Relaxed crystal structures

VTc2Rh (Cmcm), relaxed in r2SCAN:
{"group": "Cmcm", "cell": {"a": 5.417, "b": 9.602, "c": 4.265}, "sites": [["V", "4c", 0, 0.3303, 0.25], ["Rh", "4c", 0, 0.8265, 0.25], ["Tc", "8g", 0.2633, 0.0748, 0.25]]}

VTc2Rh (Pmm2), relaxed in r2SCAN:
{"group": "Pmm2", "cell": {"a": 2.8, "b": 4.3, "c": 4.608}, "sites": [["V", "1a", 0, 0, 0], ["Rh", "1c", 0.5, 0, 0.5202], ["Tc", "1b", 0, 0.5, 0.3836], ["Tc", "1d", 0.5, 0.5, 0.909]]}

Rh4CuAl3 (Im-3m), relaxed in r2SCAN:
{"group": "Im-3m", "cell": {"a": 5.931}, "sites": [["Cu", "2a", 0, 0, 0], ["Al", "6b", 0, 0.5, 0.5], ["Rh", "8c", 0.25, 0.25, 0.25]]}

Rh3CuBe2 (P4/mmm), relaxed in r2SCAN:
{"group": "P4/mmm", "cell": {"a": 2.767, "c": 8.853}, "sites": [["Cu", "1a", 0, 0, 0], ["Rh", "2h", 0.5, 0.5, 0.1918], ["Be", "2g", 0, 0, 0.3454], ["Rh", "1d", 0.5, 0.5, 0.5]]}

Rh4CuAl3 (Pmmm), relaxed in r2SCAN:
{"group": "Pmmm", "cell": {"a": 2.97, "b": 4.191, "c": 8.385}, "sites": [["Cu", "1a", 0, 0, 0], ["Al", "2r", 0, 0.5, 0.2446], ["Al", "1c", 0, 0, 0.5], ["Rh", "1f", 0.5, 0.5, 0], ["Rh", "2s", 0.5, 0, 0.2548], ["Rh", "1h", 0.5, 0.5, 0.5]]}

RuRh3ZnAl3 (R-3m), relaxed in r2SCAN:
{"group": "R-3m", "cell": {"a": 8.417, "c": 5.166}, "sites": [["Zn", "3a", 0, 0, 0], ["Al", "9e", 0.5, 0, 0], ["Ru", "3b", 0, 0, 0.5], ["Rh", "9d", 0.5, 0, 0.5]]}

Rh4BeZnAl2 (I4/mmm), relaxed in r2SCAN:
{"group": "I4/mmm", "cell": {"a": 5.863, "c": 5.878}, "sites": [["Zn", "2a", 0, 0, 0], ["Be", "2b", 0, 0, 0.5], ["Al", "4c", 0, 0.5, 0], ["Rh", "8f", 0.25, 0.25, 0.25]]}

Rh4CuAl3 (P4/mmm), relaxed in r2SCAN:
{"group": "P4/mmm", "cell": {"a": 2.971, "c": 11.845}, "sites": [["Cu", "1a", 0, 0, 0], ["Rh", "2h", 0.5, 0.5, 0.1276], ["Al", "2g", 0, 0, 0.2437], ["Rh", "2h", 0.5, 0.5, 0.3757], ["Al", "1b", 0, 0, 0.5]]}

MgTiRh6B (F-43m), relaxed in r2SCAN:
{"group": "F-43m", "cell": {"a": 7.86}, "sites": [["Mg", "4c", 0.25, 0.25, 0.25], ["Ti", "4d", 0.75, 0.75, 0.75], ["Rh", "24f", 0.2588, 0, 0], ["B", "4a", 0, 0, 0]]}

Rh4CuAl3 (I4/mmm), relaxed in r2SCAN:
{"group": "I4/mmm", "cell": {"a": 4.194, "c": 11.874}, "sites": [["Cu", "2a", 0, 0, 0], ["Al", "2b", 0, 0, 0.5], ["Al", "4e", 0, 0, 0.2469], ["Rh", "8g", 0, 0.5, 0.1262]]}

Ti2Ru2Rh4B (Imm2), relaxed in r2SCAN:
{"group": "Imm2", "cell": {"a": 7.795, "b": 5.547, "c": 5.558}, "sites": [["B", "2a", 0, 0, 0], ["Rh", "4c", 0.2592, 0, -0.0016], ["Ru", "4d", 0, 0.259, 0.2568], ["Rh", "4d", 0, 0.2579, 0.7397], ["Ti", "4c", 0.25, 0, 0.4978]]}

MgTiRh6B (F-43m), relaxed in PBEsol:
{"group": "F-43m", "cell": {"a": 7.824}, "sites": [["Mg", "4c", 0.25, 0.25, 0.25], ["Ti", "4d", 0.75, 0.75, 0.75], ["Rh", "24f", 0.2591, 0, 0], ["B", "4a", 0, 0, 0]]}
